Relaxed structures from a DFT study of SiH4 adsorbed on Mo(110), with half a layer of O in threefold hollows (2×1)

They can include metastable forms and reference structures, such as a clean host or a free molecule. Learned potentials proposed many of the starting structures, and made any amorphous part.

A slab (H4Mo64O8Si), relaxed in r2SCAN+rVV10 with the first 32 atoms held:
77
Lattice="10.8912 0 0 -3.6304 10.2683 0 0 0 25" pbc="T T F"
Mo 0.908 1.284 5
Mo 3.63 1.284 5
Mo 6.353 1.284 5
Mo 9.076 1.284 5
Mo 0 3.851 5
Mo 2.723 3.851 5
Mo 5.446 3.851 5
Mo 8.168 3.851 5
Mo -0.908 6.418 5
Mo 1.815 6.418 5
Mo 4.538 6.418 5
Mo 7.261 6.418 5
Mo -1.815 8.985 5
Mo 0.908 8.985 5
Mo 3.63 8.985 5
Mo 6.353 8.985 5
Mo 0 0 7.223
Mo 2.723 0 7.223
Mo 5.446 0 7.223
Mo 8.168 0 7.223
Mo -0.908 2.567 7.223
Mo 1.815 2.567 7.223
Mo 4.538 2.567 7.223
Mo 7.261 2.567 7.223
Mo -1.815 5.134 7.223
Mo 0.908 5.134 7.223
Mo 3.63 5.134 7.223
Mo 6.353 5.134 7.223
Mo -2.723 7.701 7.223
Mo 0 7.701 7.223
Mo 2.723 7.701 7.223
Mo 5.446 7.701 7.223
Mo 3.612 1.297 9.43
Mo 9.056 1.299 9.431
Mo 2.71 3.866 9.438
Mo 8.149 3.864 9.428
Mo 1.806 6.427 9.438
Mo 7.242 6.433 9.426
Mo 0.886 9.001 9.425
Mo 6.335 9.007 9.424
Mo 0.904 1.292 9.482
Mo 6.344 1.292 9.487
Mo -0.006 3.857 9.483
Mo 5.431 3.868 9.492
Mo -0.913 6.425 9.48
Mo 4.539 6.428 9.484
Mo -1.822 8.993 9.483
Mo 3.624 8.995 9.48
Mo 5.334 0.077 11.637
Mo 10.779 0.077 11.63
Mo 4.425 2.647 11.635
Mo 9.866 2.642 11.63
Mo 8.951 5.217 11.629
Mo 2.613 7.796 11.606
Mo 8.063 7.78 11.625
Mo 1.824 2.527 11.689
Mo 7.275 2.533 11.698
Mo 0.895 5.101 11.673
Mo 6.369 5.103 11.692
Mo 3.501 5.176 11.714
Mo 0.017 7.671 11.695
Mo 5.461 7.666 11.685
Mo -0.889 10.235 11.698
Mo 4.554 10.236 11.7
O 1.299 0.905 12.811
O 6.742 0.908 12.816
O 0.399 3.471 12.809
O 5.854 3.474 12.819
O -0.51 6.042 12.809
O 5.011 6.071 12.845
O -1.421 8.612 12.812
O 4.03 8.606 12.807
H 2.598 5.15 13.483
Si 3.215 5.184 14.902
H 4.407 4.323 14.987
H 3.475 6.605 15.197
H 2.092 4.646 15.706

A slab (H4Mo64O8Si), relaxed in r2SCAN+rVV10 with the first 32 atoms held:
77
Lattice="10.8912 0 0 -3.6304 10.2683 0 0 0 25" pbc="T T F"
Mo 0.908 1.284 5
Mo 3.63 1.284 5
Mo 6.353 1.284 5
Mo 9.076 1.284 5
Mo 0 3.851 5
Mo 2.723 3.851 5
Mo 5.446 3.851 5
Mo 8.168 3.851 5
Mo -0.908 6.418 5
Mo 1.815 6.418 5
Mo 4.538 6.418 5
Mo 7.261 6.418 5
Mo -1.815 8.985 5
Mo 0.908 8.985 5
Mo 3.63 8.985 5
Mo 6.353 8.985 5
Mo 0 0 7.223
Mo 2.723 0 7.223
Mo 5.446 0 7.223
Mo 8.168 0 7.223
Mo -0.908 2.567 7.223
Mo 1.815 2.567 7.223
Mo 4.538 2.567 7.223
Mo 7.261 2.567 7.223
Mo -1.815 5.134 7.223
Mo 0.908 5.134 7.223
Mo 3.63 5.134 7.223
Mo 6.353 5.134 7.223
Mo -2.723 7.701 7.223
Mo 0 7.701 7.223
Mo 2.723 7.701 7.223
Mo 5.446 7.701 7.223
Mo 3.613 1.309 9.414
Mo 9.066 1.294 9.443
Mo 2.708 3.881 9.422
Mo 8.148 3.867 9.431
Mo 1.793 6.425 9.411
Mo 0.89 8.996 9.413
Mo 0.919 1.31 9.468
Mo 6.344 1.292 9.474
Mo -0.012 3.862 9.484
Mo 5.441 3.859 9.481
Mo -0.931 6.431 9.5
Mo 4.536 6.426 9.479
Mo 7.254 6.431 9.453
Mo -1.828 9.011 9.489
Mo 3.62 8.992 9.468
Mo 6.356 8.996 9.454
Mo 5.327 0.091 11.608
Mo 4.424 2.636 11.623
Mo 9.853 2.653 11.639
Mo 3.504 5.209 11.625
Mo 2.585 7.771 11.605
Mo 10.761 0.047 11.735
Mo 1.815 2.517 11.669
Mo 7.257 2.546 11.694
Mo 0.916 5.084 11.692
Mo 6.354 5.105 11.696
Mo 8.969 5.207 11.661
Mo 0.024 7.657 11.676
Mo 5.386 7.657 11.656
Mo -0.899 10.23 11.665
Mo 4.509 10.232 11.693
Mo 8.041 7.73 11.768
O 1.427 0.938 12.844
O 6.724 0.92 12.81
H 9.594 0.967 12.829
O 0.407 3.47 12.812
O 5.816 3.478 12.807
O -0.501 6.027 12.821
O 4.918 6.032 12.808
O -1.24 8.636 12.846
O 3.963 8.59 12.8
H 7.625 7.389 13.615
Si 7.061 8.876 13.909
H 5.773 8.512 14.55
H -2.879 9.37 14.933

A slab (H4Mo64O8Si), relaxed in r2SCAN+rVV10 with the first 32 atoms held:
77
Lattice="10.8912 0 0 -3.6304 10.2683 0 0 0 25" pbc="T T F"
Mo 0.908 1.284 5
Mo 3.63 1.284 5
Mo 6.353 1.284 5
Mo 9.076 1.284 5
Mo 0 3.851 5
Mo 2.723 3.851 5
Mo 5.446 3.851 5
Mo 8.168 3.851 5
Mo -0.908 6.418 5
Mo 1.815 6.418 5
Mo 4.538 6.418 5
Mo 7.261 6.418 5
Mo -1.815 8.985 5
Mo 0.908 8.985 5
Mo 3.63 8.985 5
Mo 6.353 8.985 5
Mo 0 0 7.223
Mo 2.723 0 7.223
Mo 5.446 0 7.223
Mo 8.168 0 7.223
Mo -0.908 2.567 7.223
Mo 1.815 2.567 7.223
Mo 4.538 2.567 7.223
Mo 7.261 2.567 7.223
Mo -1.815 5.134 7.223
Mo 0.908 5.134 7.223
Mo 3.63 5.134 7.223
Mo 6.353 5.134 7.223
Mo -2.723 7.701 7.223
Mo 0 7.701 7.223
Mo 2.723 7.701 7.223
Mo 5.446 7.701 7.223
Mo 3.611 1.299 9.43
Mo 9.058 1.297 9.431
Mo 2.704 3.864 9.428
Mo 8.155 3.866 9.437
Mo 1.797 6.432 9.426
Mo 7.252 6.427 9.438
Mo 0.89 9.007 9.424
Mo 6.331 9.001 9.425
Mo 0.899 1.292 9.487
Mo 6.35 1.292 9.482
Mo -0.015 3.868 9.492
Mo 5.439 3.857 9.483
Mo -0.906 6.428 9.484
Mo 4.533 6.425 9.48
Mo -1.821 8.995 9.48
Mo 3.624 8.993 9.483
Mo 5.333 0.077 11.63
Mo 10.78 0.076 11.637
Mo 4.42 2.642 11.63
Mo 9.87 2.649 11.635
Mo 3.506 5.217 11.629
Mo 2.617 7.779 11.625
Mo 8.058 7.798 11.606
Mo 1.83 2.533 11.698
Mo 7.269 2.527 11.69
Mo 0.923 5.103 11.691
Mo 6.341 5.101 11.673
Mo 8.947 5.174 11.714
Mo 0.016 7.666 11.685
Mo 5.462 7.671 11.695
Mo -0.891 10.236 11.7
Mo 4.557 10.235 11.698
O 1.296 0.908 12.816
O 6.745 0.905 12.811
O 0.409 3.474 12.819
O 5.844 3.471 12.809
O 4.936 6.043 12.81
O -0.436 6.071 12.844
O -1.416 8.606 12.807
O 4.024 8.612 12.812
H 8.028 5.17 13.473
Si 8.646 5.178 14.894
H -1.057 4.311 14.968
H -1.979 6.594 15.21
H 7.519 4.635 15.689

A slab (H4Mo64O8Si), relaxed in r2SCAN+rVV10 with the first 32 atoms held:
77
Lattice="10.8912 0 0 -3.6304 10.2683 0 0 0 25" pbc="T T F"
Mo 0.908 1.284 5
Mo 3.63 1.284 5
Mo 6.353 1.284 5
Mo 9.076 1.284 5
Mo 0 3.851 5
Mo 2.723 3.851 5
Mo 5.446 3.851 5
Mo 8.168 3.851 5
Mo -0.908 6.418 5
Mo 1.815 6.418 5
Mo 4.538 6.418 5
Mo 7.261 6.418 5
Mo -1.815 8.985 5
Mo 0.908 8.985 5
Mo 3.63 8.985 5
Mo 6.353 8.985 5
Mo 0 0 7.223
Mo 2.723 0 7.223
Mo 5.446 0 7.223
Mo 8.168 0 7.223
Mo -0.908 2.567 7.223
Mo 1.815 2.567 7.223
Mo 4.538 2.567 7.223
Mo 7.261 2.567 7.223
Mo -1.815 5.134 7.223
Mo 0.908 5.134 7.223
Mo 3.63 5.134 7.223
Mo 6.353 5.134 7.223
Mo -2.723 7.701 7.223
Mo 0 7.701 7.223
Mo 2.723 7.701 7.223
Mo 5.446 7.701 7.223
Mo 3.612 1.297 9.43
Mo 9.057 1.299 9.43
Mo 2.71 3.866 9.438
Mo 8.149 3.864 9.428
Mo 1.806 6.427 9.438
Mo 7.242 6.432 9.426
Mo 0.886 9.001 9.425
Mo 6.335 9.007 9.424
Mo 0.904 1.292 9.481
Mo 6.344 1.292 9.487
Mo -0.006 3.857 9.483
Mo 5.431 3.868 9.492
Mo -0.913 6.425 9.48
Mo 4.539 6.428 9.484
Mo -1.822 8.993 9.483
Mo 3.624 8.995 9.48
Mo 5.334 0.077 11.637
Mo 10.779 0.077 11.63
Mo 4.425 2.648 11.635
Mo 9.866 2.642 11.63
Mo 8.951 5.217 11.629
Mo 2.613 7.797 11.606
Mo 8.063 7.78 11.625
Mo 1.823 2.527 11.69
Mo 7.275 2.533 11.697
Mo 0.895 5.101 11.673
Mo 6.369 5.103 11.692
Mo 3.502 5.175 11.714
Mo 0.016 7.671 11.695
Mo 5.461 7.665 11.685
Mo -0.889 10.235 11.698
Mo 4.554 10.236 11.7
O 1.299 0.905 12.811
O 6.742 0.908 12.816
O 0.398 3.471 12.809
O 5.854 3.474 12.819
O -0.509 6.043 12.809
O 5.011 6.071 12.845
O -1.421 8.612 12.812
O 4.029 8.606 12.807
H 2.582 5.187 13.472
H 4.384 4.28 14.95
Si 3.202 5.157 14.893
H 3.48 6.566 15.233
H 2.072 4.608 15.678

A slab (H4Mo64O8Si), relaxed in r2SCAN+rVV10 with the first 32 atoms held:
77
Lattice="10.8912 0 0 -3.6304 10.2683 0 0 0 25" pbc="T T F"
Mo 0.908 1.284 5
Mo 3.63 1.284 5
Mo 6.353 1.284 5
Mo 9.076 1.284 5
Mo 0 3.851 5
Mo 2.723 3.851 5
Mo 5.446 3.851 5
Mo 8.168 3.851 5
Mo -0.908 6.418 5
Mo 1.815 6.418 5
Mo 4.538 6.418 5
Mo 7.261 6.418 5
Mo -1.815 8.985 5
Mo 0.908 8.985 5
Mo 3.63 8.985 5
Mo 6.353 8.985 5
Mo 0 0 7.223
Mo 2.723 0 7.223
Mo 5.446 0 7.223
Mo 8.168 0 7.223
Mo -0.908 2.567 7.223
Mo 1.815 2.567 7.223
Mo 4.538 2.567 7.223
Mo 7.261 2.567 7.223
Mo -1.815 5.134 7.223
Mo 0.908 5.134 7.223
Mo 3.63 5.134 7.223
Mo 6.353 5.134 7.223
Mo -2.723 7.701 7.223
Mo 0 7.701 7.223
Mo 2.723 7.701 7.223
Mo 5.446 7.701 7.223
Mo 3.612 1.288 9.434
Mo 9.054 1.299 9.425
Mo 2.716 3.857 9.437
Mo 8.137 3.867 9.429
Mo 1.801 6.435 9.412
Mo 7.236 6.436 9.425
Mo 0.9 8.999 9.434
Mo 6.335 9.01 9.434
Mo 0.908 1.292 9.486
Mo 6.346 1.29 9.486
Mo -0.009 3.853 9.469
Mo 5.433 3.857 9.485
Mo -0.91 6.428 9.466
Mo 4.545 6.416 9.514
Mo -1.819 8.99 9.486
Mo 3.631 8.995 9.48
Mo 5.34 0.07 11.635
Mo 10.787 0.102 11.638
Mo 4.449 2.641 11.635
Mo 9.871 2.651 11.614
Mo 3.437 5.159 11.637
Mo 8.942 5.242 11.602
Mo 2.661 7.769 11.642
Mo 8.08 7.81 11.618
Mo 1.817 2.508 11.693
Mo 7.273 2.555 11.693
Mo 0.882 5.081 11.672
Mo 6.419 5.166 11.741
Mo 0.015 7.68 11.674
Mo 5.466 7.672 11.687
Mo -0.875 10.245 11.703
Mo 4.558 10.245 11.696
H 2.288 6.146 12.723
O 1.31 0.898 12.829
O 6.753 0.924 12.803
O 0.382 3.442 12.815
O 5.855 3.506 12.828
O -0.511 6.036 12.795
O -1.403 8.612 12.811
O 4.084 8.64 12.832
O 5.767 6.323 13.374
H 3.732 4.678 13.505
Si 4.592 5.688 14.328
H 3.713 6.718 14.912
H 5.173 4.808 15.362

A slab (H4Mo64O8Si), relaxed in r2SCAN+rVV10 with the first 32 atoms held:
77
Lattice="10.8912 0 0 -3.6304 10.2683 0 0 0 25" pbc="T T F"
Mo 0.908 1.284 5
Mo 3.63 1.284 5
Mo 6.353 1.284 5
Mo 9.076 1.284 5
Mo 0 3.851 5
Mo 2.723 3.851 5
Mo 5.446 3.851 5
Mo 8.168 3.851 5
Mo -0.908 6.418 5
Mo 1.815 6.418 5
Mo 4.538 6.418 5
Mo 7.261 6.418 5
Mo -1.815 8.985 5
Mo 0.908 8.985 5
Mo 3.63 8.985 5
Mo 6.353 8.985 5
Mo 0 0 7.223
Mo 2.723 0 7.223
Mo 5.446 0 7.223
Mo 8.168 0 7.223
Mo -0.908 2.567 7.223
Mo 1.815 2.567 7.223
Mo 4.538 2.567 7.223
Mo 7.261 2.567 7.223
Mo -1.815 5.134 7.223
Mo 0.908 5.134 7.223
Mo 3.63 5.134 7.223
Mo 6.353 5.134 7.223
Mo -2.723 7.701 7.223
Mo 0 7.701 7.223
Mo 2.723 7.701 7.223
Mo 5.446 7.701 7.223
Mo 3.612 1.307 9.424
Mo 9.055 1.299 9.426
Mo 2.703 3.867 9.432
Mo 8.151 3.862 9.428
Mo 1.795 6.43 9.429
Mo 7.247 6.435 9.436
Mo 0.889 8.999 9.426
Mo 6.343 8.995 9.438
Mo 0.901 1.295 9.481
Mo 6.346 1.291 9.482
Mo -0.009 3.858 9.488
Mo 5.443 3.859 9.482
Mo -0.921 6.433 9.491
Mo 4.531 6.425 9.483
Mo -1.815 8.995 9.483
Mo 3.625 8.992 9.481
Mo 5.339 0.08 11.623
Mo 10.78 0.093 11.613
Mo 4.424 2.642 11.63
Mo 9.872 2.641 11.637
Mo 3.511 5.213 11.633
Mo 8.964 5.215 11.63
Mo 2.6 7.781 11.631
Mo 1.83 2.536 11.701
Mo 7.279 2.534 11.696
Mo 0.922 5.1 11.701
Mo 6.357 5.094 11.682
Mo 0.014 7.67 11.692
Mo 5.435 7.671 11.677
Mo 8.034 7.743 11.709
Mo -0.892 10.234 11.683
Mo 4.554 10.238 11.697
O 1.305 0.907 12.807
O 6.746 0.912 12.811
O 0.387 3.475 12.818
O 5.838 3.472 12.809
O -0.505 6.042 12.822
O 4.94 6.042 12.813
O -1.353 8.643 12.827
O 4.024 8.611 12.811
H 7.191 7.72 13.551
H 7.318 5.507 14.649
Si 7.561 6.954 14.842
H -1.933 7.25 15.208
H 6.588 7.527 15.8

A slab (H4Mo64O8Si), relaxed in rev-vdW-DF2 with the first 32 atoms held:
77
Lattice="10.9054 0 0 -3.6351 10.2817 0 0 0 25.0325" pbc="T T F"
Mo 0.909 1.286 5.006
Mo 3.635 1.286 5.006
Mo 6.361 1.286 5.006
Mo 9.088 1.286 5.006
Mo 0 3.856 5.006
Mo 2.727 3.856 5.006
Mo 5.453 3.856 5.006
Mo 8.179 3.856 5.006
Mo -0.909 6.426 5.006
Mo 1.817 6.426 5.006
Mo 4.544 6.426 5.006
Mo 7.27 6.426 5.006
Mo -1.817 8.997 5.006
Mo 0.909 8.997 5.006
Mo 3.635 8.997 5.006
Mo 6.361 8.997 5.006
Mo 0 0 7.232
Mo 2.727 0 7.232
Mo 5.453 0 7.232
Mo 8.179 0 7.232
Mo -0.909 2.57 7.232
Mo 1.817 2.57 7.232
Mo 4.544 2.57 7.232
Mo 7.27 2.57 7.232
Mo -1.817 5.141 7.232
Mo 0.909 5.141 7.232
Mo 3.635 5.141 7.232
Mo 6.361 5.141 7.232
Mo -2.727 7.711 7.232
Mo 0 7.711 7.232
Mo 2.727 7.711 7.232
Mo 5.453 7.711 7.232
Mo 3.614 1.302 9.441
Mo 9.068 1.298 9.441
Mo 2.705 3.869 9.439
Mo 8.165 3.873 9.449
Mo 1.798 6.442 9.437
Mo 7.26 6.436 9.448
Mo 0.889 9.02 9.435
Mo 6.339 9.014 9.437
Mo 0.898 1.294 9.5
Mo 6.357 1.294 9.494
Mo -0.015 3.872 9.502
Mo 5.445 3.862 9.494
Mo -0.911 6.435 9.496
Mo 4.537 6.434 9.493
Mo -1.825 9.008 9.492
Mo 3.627 9.004 9.495
Mo 5.337 0.083 11.645
Mo 4.422 2.654 11.645
Mo 9.88 2.655 11.648
Mo 3.507 5.228 11.645
Mo 2.617 7.799 11.639
Mo 8.067 7.809 11.624
Mo 10.79 0.083 11.653
Mo 1.823 2.544 11.709
Mo 7.27 2.538 11.7
Mo 0.916 5.117 11.7
Mo 6.341 5.112 11.684
Mo 8.953 5.189 11.729
Mo 0.008 7.685 11.694
Mo 5.463 7.687 11.706
Mo -0.901 10.258 11.709
Mo 4.554 10.255 11.708
O 1.302 0.913 12.84
O 6.757 0.911 12.835
O 0.408 3.484 12.843
O 5.853 3.481 12.834
O 4.944 6.054 12.834
O -1.415 8.623 12.831
O 4.034 8.627 12.836
O -0.434 6.088 12.863
H 8.109 5.056 13.544
Si 8.69 5.229 14.974
H -0.974 4.431 15.119
H -2.03 6.685 15.187
H 7.579 4.685 15.805

A slab (H4Mo64O8Si), relaxed in vdW-DF2 with the first 32 atoms held:
77
Lattice="11.1831 0 0 -3.7277 10.5435 0 0 0 25.67" pbc="T T F"
Mo 0.932 1.318 5.134
Mo 3.727 1.318 5.134
Mo 6.523 1.318 5.134
Mo 9.319 1.318 5.134
Mo 0 3.954 5.134
Mo 2.796 3.954 5.134
Mo 5.592 3.954 5.134
Mo 8.387 3.954 5.134
Mo -0.932 6.59 5.134
Mo 1.864 6.59 5.134
Mo 4.66 6.59 5.134
Mo 7.456 6.59 5.134
Mo -1.864 9.226 5.134
Mo 0.932 9.226 5.134
Mo 3.727 9.226 5.134
Mo 6.523 9.226 5.134
Mo 0 0 7.417
Mo 2.796 0 7.417
Mo 5.592 0 7.417
Mo 8.387 0 7.417
Mo -0.932 2.636 7.417
Mo 1.864 2.636 7.417
Mo 4.66 2.636 7.417
Mo 7.456 2.636 7.417
Mo -1.864 5.272 7.417
Mo 0.932 5.272 7.417
Mo 3.727 5.272 7.417
Mo 6.523 5.272 7.417
Mo -2.796 7.907 7.417
Mo 0 7.907 7.417
Mo 2.796 7.907 7.417
Mo 5.592 7.907 7.417
Mo 0.926 1.326 9.742
Mo 3.706 1.336 9.684
Mo 6.523 1.327 9.738
Mo 9.298 1.332 9.68
Mo -0.006 3.967 9.742
Mo 2.774 3.969 9.681
Mo 5.588 3.961 9.738
Mo 8.37 3.974 9.689
Mo -0.936 6.596 9.745
Mo 1.844 6.607 9.68
Mo 4.656 6.598 9.737
Mo 7.441 6.603 9.686
Mo -1.867 9.236 9.737
Mo 0.911 9.248 9.677
Mo 3.724 9.233 9.739
Mo 6.502 9.243 9.68
Mo 5.458 0.084 11.943
Mo 11.051 0.083 11.949
Mo 4.521 2.719 11.946
Mo 10.117 2.715 11.938
Mo 3.586 5.357 11.945
Mo 2.668 7.997 11.939
Mo 8.257 7.998 11.933
Mo 1.891 2.597 12.015
Mo 7.479 2.59 12.004
Mo 0.962 5.234 12.006
Mo 6.535 5.229 11.995
Mo 9.166 5.334 11.998
Mo 0.034 7.874 12.002
Mo 5.624 7.868 12.012
Mo -0.903 10.507 12.014
Mo 4.691 10.502 12.012
O 1.334 0.926 13.137
O 6.928 0.923 13.131
O 0.403 3.563 13.135
O 6.003 3.56 13.13
O -0.473 6.23 13.14
O 5.068 6.196 13.131
O -1.456 8.833 13.13
O 4.136 8.833 13.133
H 8.56 4.985 14.267
Si 9 5.365 15.656
H -2.188 6.838 15.739
H -0.839 4.803 15.882
H 8.012 4.78 16.587

A slab (H4Mo64O8Si), relaxed in RPBE with the first 32 atoms held:
77
Lattice="10.9969 0 0 -3.6656 10.3679 0 0 0 25.2425" pbc="T T F"
Mo 0.917 1.297 5.048
Mo 3.665 1.297 5.048
Mo 6.415 1.297 5.048
Mo 9.164 1.297 5.048
Mo 0 3.888 5.048
Mo 2.749 3.888 5.048
Mo 5.499 3.888 5.048
Mo 8.247 3.888 5.048
Mo -0.917 6.48 5.048
Mo 1.833 6.48 5.048
Mo 4.582 6.48 5.048
Mo 7.331 6.48 5.048
Mo -1.833 9.072 5.048
Mo 0.917 9.072 5.048
Mo 3.665 9.072 5.048
Mo 6.415 9.072 5.048
Mo 0 0 7.293
Mo 2.749 0 7.293
Mo 5.499 0 7.293
Mo 8.247 0 7.293
Mo -0.917 2.592 7.293
Mo 1.833 2.592 7.293
Mo 4.582 2.592 7.293
Mo 7.331 2.592 7.293
Mo -1.833 5.184 7.293
Mo 0.917 5.184 7.293
Mo 3.665 5.184 7.293
Mo 6.415 5.184 7.293
Mo -2.749 7.776 7.293
Mo 0 7.776 7.293
Mo 2.749 7.776 7.293
Mo 5.499 7.776 7.293
Mo 3.645 1.312 9.522
Mo 9.143 1.312 9.522
Mo 2.728 3.904 9.522
Mo 8.227 3.904 9.522
Mo 1.812 6.496 9.522
Mo 7.31 6.496 9.522
Mo 0.896 9.088 9.522
Mo 6.394 9.088 9.522
Mo 0.91 1.304 9.577
Mo 6.409 1.304 9.577
Mo -0.006 3.896 9.577
Mo 5.492 3.896 9.577
Mo -0.922 6.488 9.577
Mo 4.576 6.488 9.577
Mo -1.839 9.08 9.577
Mo 3.66 9.08 9.577
Mo 5.387 0.088 11.738
Mo 10.885 0.088 11.738
Mo 4.47 2.68 11.739
Mo 9.969 2.68 11.738
Mo 3.554 5.272 11.738
Mo 9.052 5.272 11.738
Mo 2.638 7.864 11.738
Mo 8.136 7.864 11.738
Mo 1.844 2.564 11.807
Mo 7.343 2.564 11.807
Mo 0.928 5.156 11.807
Mo 6.426 5.156 11.807
Mo 0.011 7.748 11.807
Mo 5.51 7.748 11.807
Mo -0.905 10.34 11.807
Mo 4.593 10.34 11.807
O 1.324 0.92 12.941
O 6.822 0.92 12.941
O 0.407 3.512 12.941
O 5.906 3.512 12.942
O -0.509 6.104 12.941
O 4.989 6.104 12.941
O -1.425 8.696 12.941
O 4.073 8.696 12.941
H 8.694 3.022 16.331
H 7.87 5.317 16.287
Si 8.246 4.173 17.173
H 7.062 3.764 17.987
H 9.357 4.59 18.079

A slab (H4Mo64O8Si), relaxed in rev-vdW-DF2 with the first 32 atoms held:
77
Lattice="10.9054 0 0 -3.6351 10.2817 0 0 0 25.0325" pbc="T T F"
Mo 0.909 1.286 5.006
Mo 3.635 1.286 5.006
Mo 6.361 1.286 5.006
Mo 9.088 1.286 5.006
Mo 0 3.856 5.006
Mo 2.727 3.856 5.006
Mo 5.453 3.856 5.006
Mo 8.179 3.856 5.006
Mo -0.909 6.426 5.006
Mo 1.817 6.426 5.006
Mo 4.544 6.426 5.006
Mo 7.27 6.426 5.006
Mo -1.817 8.997 5.006
Mo 0.909 8.997 5.006
Mo 3.635 8.997 5.006
Mo 6.361 8.997 5.006
Mo 0 0 7.232
Mo 2.727 0 7.232
Mo 5.453 0 7.232
Mo 8.179 0 7.232
Mo -0.909 2.57 7.232
Mo 1.817 2.57 7.232
Mo 4.544 2.57 7.232
Mo 7.27 2.57 7.232
Mo -1.817 5.141 7.232
Mo 0.909 5.141 7.232
Mo 3.635 5.141 7.232
Mo 6.361 5.141 7.232
Mo -2.727 7.711 7.232
Mo 0 7.711 7.232
Mo 2.727 7.711 7.232
Mo 5.453 7.711 7.232
Mo 3.612 1.301 9.444
Mo 9.064 1.303 9.434
Mo 2.71 3.87 9.445
Mo 8.16 3.876 9.447
Mo 1.798 6.442 9.425
Mo 7.249 6.443 9.446
Mo 0.893 9.012 9.441
Mo 6.35 9.019 9.445
Mo 0.905 1.294 9.495
Mo 6.353 1.293 9.494
Mo -0.005 3.861 9.497
Mo 5.447 3.868 9.501
Mo -0.914 6.434 9.494
Mo 4.54 6.43 9.482
Mo -1.82 8.999 9.501
Mo 3.628 9.004 9.488
Mo 5.328 0.094 11.649
Mo 10.775 0.123 11.647
Mo 3.504 5.27 11.608
Mo 2.63 7.798 11.639
Mo 1.82 2.526 11.712
Mo 7.275 2.558 11.705
Mo 9.887 2.642 11.65
Mo 4.431 2.651 11.651
Mo 0.94 5.109 11.706
Mo 6.373 5.122 11.719
Mo 8.964 5.249 11.655
Mo 0.011 7.686 11.694
Mo 5.422 7.686 11.696
Mo 8.084 7.767 11.67
Mo -0.899 10.248 11.706
Mo 4.532 10.268 11.695
O 6.763 0.93 12.831
O 0.392 3.48 12.834
O 5.85 3.485 12.842
O -0.483 6.042 12.832
O -1.374 8.61 12.845
H 6.818 8.626 12.777
O 1.337 0.909 12.853
O 4.041 8.64 12.852
O 4.994 6.006 13.087
Si 4.933 6.052 14.786
H 6.19 6.707 15.24
H 3.732 6.843 15.163
H 4.826 4.653 15.272

A slab (H4Mo64O8Si), relaxed in vdW-DF2 with the first 32 atoms held:
77
Lattice="11.1831 0 0 -3.7277 10.5435 0 0 0 25.67" pbc="T T F"
Mo 0.932 1.318 5.134
Mo 3.727 1.318 5.134
Mo 6.523 1.318 5.134
Mo 9.319 1.318 5.134
Mo 0 3.954 5.134
Mo 2.796 3.954 5.134
Mo 5.592 3.954 5.134
Mo 8.387 3.954 5.134
Mo -0.932 6.59 5.134
Mo 1.864 6.59 5.134
Mo 4.66 6.59 5.134
Mo 7.456 6.59 5.134
Mo -1.864 9.226 5.134
Mo 0.932 9.226 5.134
Mo 3.727 9.226 5.134
Mo 6.523 9.226 5.134
Mo 0 0 7.417
Mo 2.796 0 7.417
Mo 5.592 0 7.417
Mo 8.387 0 7.417
Mo -0.932 2.636 7.417
Mo 1.864 2.636 7.417
Mo 4.66 2.636 7.417
Mo 7.456 2.636 7.417
Mo -1.864 5.272 7.417
Mo 0.932 5.272 7.417
Mo 3.727 5.272 7.417
Mo 6.523 5.272 7.417
Mo -2.796 7.907 7.417
Mo 0 7.907 7.417
Mo 2.796 7.907 7.417
Mo 5.592 7.907 7.417
Mo 0.93 1.327 9.741
Mo 3.703 1.336 9.685
Mo 6.519 1.327 9.736
Mo 9.292 1.335 9.671
Mo -0.002 3.957 9.739
Mo 2.781 3.97 9.688
Mo 5.589 3.966 9.745
Mo 8.371 3.976 9.691
Mo -0.934 6.599 9.735
Mo 1.843 6.607 9.663
Mo 4.659 6.593 9.731
Mo 7.432 6.609 9.686
Mo -1.863 9.229 9.746
Mo 0.918 9.242 9.683
Mo 3.724 9.232 9.731
Mo 6.514 9.249 9.69
Mo 5.447 0.096 11.946
Mo 11.027 0.134 11.943
Mo 3.573 5.409 11.908
Mo 2.691 7.987 11.935
Mo 1.893 2.578 12.018
Mo 7.481 2.612 12.007
Mo 4.53 2.711 11.95
Mo 10.132 2.688 11.95
Mo 0.982 5.224 12.007
Mo 6.546 5.241 12.024
Mo 9.172 5.399 11.951
Mo 0.03 7.869 11.991
Mo 5.582 7.871 12.006
Mo 8.279 7.942 11.974
Mo -0.903 10.493 12.01
Mo 4.66 10.519 11.993
O 1.375 0.92 13.149
O 6.934 0.943 13.127
O 0.393 3.553 13.128
O 5.996 3.559 13.14
O -0.489 6.18 13.128
O -1.41 8.814 13.141
H 7.005 8.776 13.11
O 4.141 8.851 13.149
O 5.118 6.14 13.432
Si 5.073 6.151 15.139
H 3.977 7.049 15.55
H 4.821 4.773 15.6
H 6.382 6.649 15.609
